Relaxed surfaces of RaAc11Sb4Te8 (Pmmm)

Miller indices refer to the conventional cell with roughly a = 4.8 Å, b = 13.5 Å, c = 14.3 Å. A slab's termination, or an adsorbate's site, needn't be the most stable one. Unless it was free, the lattice is the bulk crystal's, which may come from another functional.

A (010) slab with Ac2RaSbTe2 beyond the crystal's formula (Ac13Ra2Sb5Te10), relaxed in r2SCAN+rVV10:
30
Lattice="4.7568 0 0 0 14.3514 0 0 0 29.4052" pbc="T T F"
Ra 0 0 7.878
Te 2.378 2.583 7.877
Sb 2.378 7.176 7.875
Te 2.378 11.768 7.877
Ac 0 4.943 8.167
Ac 0 9.408 8.167
Sb 0 0 11.337
Ac 2.378 2.321 11.332
Ac 2.378 7.176 11.33
Ac 2.378 12.03 11.332
Te 0 4.76 11.393
Te 0 9.591 11.393
Ac 0 0 14.703
Te 2.378 2.407 14.703
Ac 0 4.861 14.703
Sb 2.378 7.176 14.703
Ac 0 9.491 14.703
Te 2.378 11.945 14.703
Te 0 4.76 18.012
Te 0 9.591 18.012
Sb 0 0 18.068
Ac 2.378 2.321 18.074
Ac 2.378 7.176 18.075
Ac 2.378 12.03 18.074
Ac 0 4.943 21.238
Ac 0 9.408 21.238
Ra 0 0 21.527
Te 2.378 2.583 21.528
Sb 2.378 7.176 21.53
Te 2.378 11.768 21.528

A (010) slab with Ac6Ra2Sb2Te8 beyond the crystal's formula (Ac28Ra4Sb10Te24), relaxed in r2SCAN+rVV10:
66
Lattice="4.7568 0 0 0 28.7029 0 0 0 36.1493" pbc="T T F"
Te 0 19.257 7.983
Ac 2.378 21.527 8.031
Te 0 23.798 7.983
Ra 0 0.036 11.2
Ra 0 14.315 11.2
Ac 0 19.179 11.197
Ac 0 23.875 11.197
Te 2.378 2.608 11.278
Sb 2.378 7.176 11.318
Te 2.378 11.744 11.278
Te 2.378 16.85 11.381
Sb 2.378 21.527 11.37
Te 2.378 26.204 11.381
Ac 0 4.947 11.581
Ac 0 9.404 11.581
Te 0 19.115 14.641
Te 0 23.94 14.641
Sb 0 0.019 14.695
Ac 2.378 2.334 14.729
Ac 2.378 12.018 14.729
Sb 0 14.332 14.695
Ac 2.378 16.653 14.736
Ac 2.378 21.527 14.721
Ac 2.378 26.402 14.736
Te 0 4.769 14.805
Ac 2.378 7.176 14.777
Te 0 9.582 14.805
Ac 0 19.205 18.024
Sb 2.378 21.527 18.028
Ac 0 23.849 18.024
Ac 0 0 18.075
Te 2.378 2.408 18.074
Ac 0 4.854 18.125
Sb 2.378 7.176 18.122
Ac 0 9.498 18.125
Te 2.378 11.944 18.074
Ac 0 14.351 18.075
Te 2.378 16.759 18.075
Te 2.378 26.295 18.075
Te 0 19.12 21.344
Te 0 23.934 21.344
Ac 2.378 2.301 21.413
Ac 2.378 7.176 21.428
Ac 2.378 12.05 21.413
Ac 2.378 16.685 21.42
Ac 2.378 21.527 21.373
Ac 2.378 26.369 21.42
Te 0 4.763 21.509
Te 0 9.588 21.509
Sb 0 14.37 21.455
Sb 0 28.684 21.455
Ac 0 19.299 24.569
Ac 0 23.756 24.569
Te 2.378 2.499 24.768
Sb 2.378 7.176 24.78
Te 2.378 11.853 24.768
Sb 2.378 21.527 24.831
Ra 0 14.388 24.949
Te 2.378 16.959 24.871
Te 2.378 26.095 24.871
Ra 0 28.667 24.949
Ac 0 4.827 24.953
Ac 0 9.524 24.953
Ac 2.378 7.176 28.119
Te 0 4.905 28.167
Te 0 9.446 28.167

A (010) slab with Ac9Sb3Te6 beyond the crystal's formula (Ac20RaSb7Te14), relaxed in r2SCAN+rVV10:
42
Lattice="4.7568 0 0 0 14.3514 0 0 0 36.148" pbc="T T F"
Sb 0 0 7.806
Te 0 4.788 7.848
Te 0 9.564 7.848
Ac 2.378 2.3 8.133
Ac 2.378 12.052 8.133
Ac 2.378 7.176 8.242
Ac 0 0 11.246
Ac 0 4.848 11.318
Ac 0 9.504 11.318
Te 2.378 2.409 11.36
Sb 2.378 7.176 11.426
Te 2.378 11.943 11.36
Sb 0 0 14.597
Ac 2.378 2.322 14.658
Te 0 4.764 14.711
Ac 2.378 7.176 14.716
Te 0 9.587 14.711
Ac 2.378 12.03 14.658
Ra 0 0 18.074
Te 2.378 2.56 18.074
Ac 0 4.92 18.074
Sb 2.378 7.176 18.074
Ac 0 9.432 18.074
Te 2.378 11.791 18.074
Te 0 4.764 21.437
Ac 2.378 7.176 21.432
Te 0 9.587 21.437
Ac 2.378 2.322 21.49
Ac 2.378 12.03 21.49
Sb 0 0 21.551
Sb 2.378 7.176 24.722
Te 2.378 2.409 24.788
Ac 0 4.848 24.83
Ac 0 9.504 24.83
Te 2.378 11.943 24.788
Ac 0 0 24.902
Ac 2.378 7.176 27.906
Ac 2.378 2.3 28.015
Ac 2.378 12.052 28.015
Sb 0 0 28.342
Te 0 4.788 28.3
Te 0 9.564 28.3

A (010) slab with Ac4RaSbTe6 beyond the crystal's formula (Ac15Ra2Sb5Te14), relaxed in r2SCAN+rVV10:
36
Lattice="4.7568 0 0 0 14.3514 0 0 0 36.1493" pbc="T T F"
Te 0 4.908 8.027
Te 0 9.444 8.027
Ac 2.378 7.176 8.055
Ra 0 0 11.108
Ac 0 4.839 11.236
Ac 0 9.513 11.236
Te 2.378 2.516 11.401
Sb 2.378 7.176 11.406
Te 2.378 11.836 11.401
Sb 0 0 14.678
Ac 2.378 2.315 14.745
Te 0 4.771 14.676
Te 0 9.58 14.676
Ac 2.378 12.036 14.745
Ac 2.378 7.176 14.773
Ac 0 0 18.075
Te 2.378 2.412 18.075
Ac 0 4.86 18.075
Sb 2.378 7.176 18.075
Ac 0 9.491 18.075
Te 2.378 11.939 18.075
Ac 2.378 2.315 21.405
Ac 2.378 7.176 21.376
Ac 2.378 12.036 21.405
Sb 0 0 21.471
Te 0 4.771 21.473
Te 0 9.58 21.473
Te 2.378 2.516 24.748
Sb 2.378 7.176 24.744
Te 2.378 11.836 24.748
Ac 0 4.839 24.913
Ac 0 9.513 24.913
Ra 0 0 25.041
Te 0 4.908 28.122
Ac 2.378 7.176 28.094
Te 0 9.444 28.122

A (010) slab with Ac14Sb4Te12 beyond the crystal's formula (Ac36Ra2Sb12Te28), relaxed in r2SCAN+rVV10:
78
Lattice="4.7568 0 0 0 28.7029 0 0 0 36.148" pbc="T T F"
Sb 0 0 7.815
Te 0 4.694 7.886
Te 0 24.009 7.886
Te 0 9.313 7.978
Te 0 19.389 7.978
Ac 2.378 2.262 8.139
Ac 2.378 26.441 8.139
Ac 2.378 7.137 8.182
Ac 2.378 21.565 8.182
Te 2.378 11.991 11.243
Te 2.378 16.712 11.243
Ac 0 0 11.262
Ac 0 9.539 11.256
Ac 0 19.164 11.256
Te 2.378 2.395 11.362
Ac 0 4.814 11.355
Sb 2.378 7.166 11.403
Ac 0 14.351 11.425
Sb 2.378 21.537 11.403
Ac 0 23.889 11.355
Te 2.378 26.308 11.362
Sb 0 0 14.606
Sb 0 14.351 14.613
Ac 2.378 2.326 14.664
Te 0 4.77 14.725
Ac 2.378 7.175 14.728
Te 0 9.586 14.68
Ac 2.378 12.008 14.667
Ac 2.378 16.694 14.667
Te 0 19.117 14.68
Ac 2.378 21.527 14.728
Te 0 23.933 14.725
Ac 2.378 26.377 14.664
Ra 0 0 18.074
Te 2.378 2.567 18.074
Ac 0 4.934 18.074
Sb 2.378 7.194 18.074
Ac 0 9.46 18.074
Te 2.378 11.806 18.074
Ra 0 14.351 18.074
Te 2.378 16.897 18.074
Ac 0 19.243 18.074
Sb 2.378 21.509 18.074
Ac 0 23.769 18.074
Te 2.378 26.136 18.074
Te 0 4.77 21.423
Ac 2.378 7.175 21.42
Ac 2.378 21.527 21.42
Te 0 23.933 21.423
Sb 0 0 21.542
Ac 2.378 2.326 21.484
Te 0 9.586 21.468
Ac 2.378 12.008 21.481
Sb 0 14.351 21.535
Ac 2.378 16.694 21.481
Te 0 19.117 21.468
Ac 2.378 26.377 21.484
Sb 2.378 7.166 24.745
Ac 0 14.351 24.723
Sb 2.378 21.537 24.745
Te 2.378 2.395 24.786
Ac 0 4.814 24.793
Ac 0 23.889 24.793
Te 2.378 26.308 24.786
Ac 0 0 24.886
Ac 0 9.539 24.892
Te 2.378 11.991 24.905
Te 2.378 16.712 24.905
Ac 0 19.164 24.892
Ac 2.378 2.262 28.009
Ac 2.378 7.137 27.966
Ac 2.378 21.565 27.966
Ac 2.378 26.441 28.009
Te 0 9.313 28.17
Te 0 19.389 28.17
Sb 0 0 28.333
Te 0 4.694 28.262
Te 0 24.009 28.262

A (010) slab with Ac4Sb2Te4 beyond the crystal's formula (Ac26Ra2Sb10Te20), relaxed in r2SCAN+rVV10:
58
Lattice="9.5136 0 0 0 14.3514 0 0 0 29.4052" pbc="T T F"
Ra 0 0 7.773
Sb 2.398 7.176 7.948
Sb 7.116 7.176 7.948
Te 2.367 2.591 7.952
Te 7.147 2.591 7.952
Te 2.367 11.761 7.952
Te 7.147 11.761 7.952
Ac 0 4.902 8.134
Ac 4.757 4.858 8.103
Ac 0 9.449 8.134
Ac 4.757 9.494 8.103
Sb 0 0 11.308
Sb 4.757 0 11.343
Ac 2.404 2.289 11.302
Ac 7.11 2.289 11.302
Ac 2.404 12.063 11.302
Ac 7.11 12.063 11.302
Te 0 4.75 11.378
Te 4.757 4.764 11.35
Ac 2.377 7.176 11.383
Ac 7.137 7.176 11.383
Te 0 9.602 11.378
Te 4.757 9.588 11.35
Ac 0 0 14.689
Ac 4.757 0 14.717
Te 2.378 2.408 14.703
Te 7.135 2.408 14.703
Ac 0 4.861 14.716
Ac 4.757 4.861 14.689
Sb 2.378 7.176 14.703
Sb 7.135 7.176 14.703
Ac 0 9.49 14.716
Ac 4.757 9.49 14.689
Te 2.378 11.943 14.703
Te 7.135 11.943 14.703
Te 4.757 4.75 18.027
Ac 2.38 7.176 18.022
Ac 7.133 7.176 18.022
Te 4.757 9.602 18.027
Sb 0 0 18.062
Sb 4.757 0 18.097
Ac 2.353 2.289 18.103
Ac 7.16 2.289 18.103
Te 0 4.764 18.055
Te 0 9.588 18.055
Ac 2.353 12.063 18.103
Ac 7.16 12.063 18.103
Ac 0 4.858 21.302
Ac 4.757 4.902 21.271
Ac 4.757 9.449 21.271
Ac 0 9.494 21.302
Te 2.39 2.591 21.453
Te 7.124 2.591 21.453
Sb 2.359 7.176 21.457
Sb 7.154 7.176 21.457
Te 2.39 11.761 21.453
Te 7.124 11.761 21.453
Ra 4.757 0 21.632
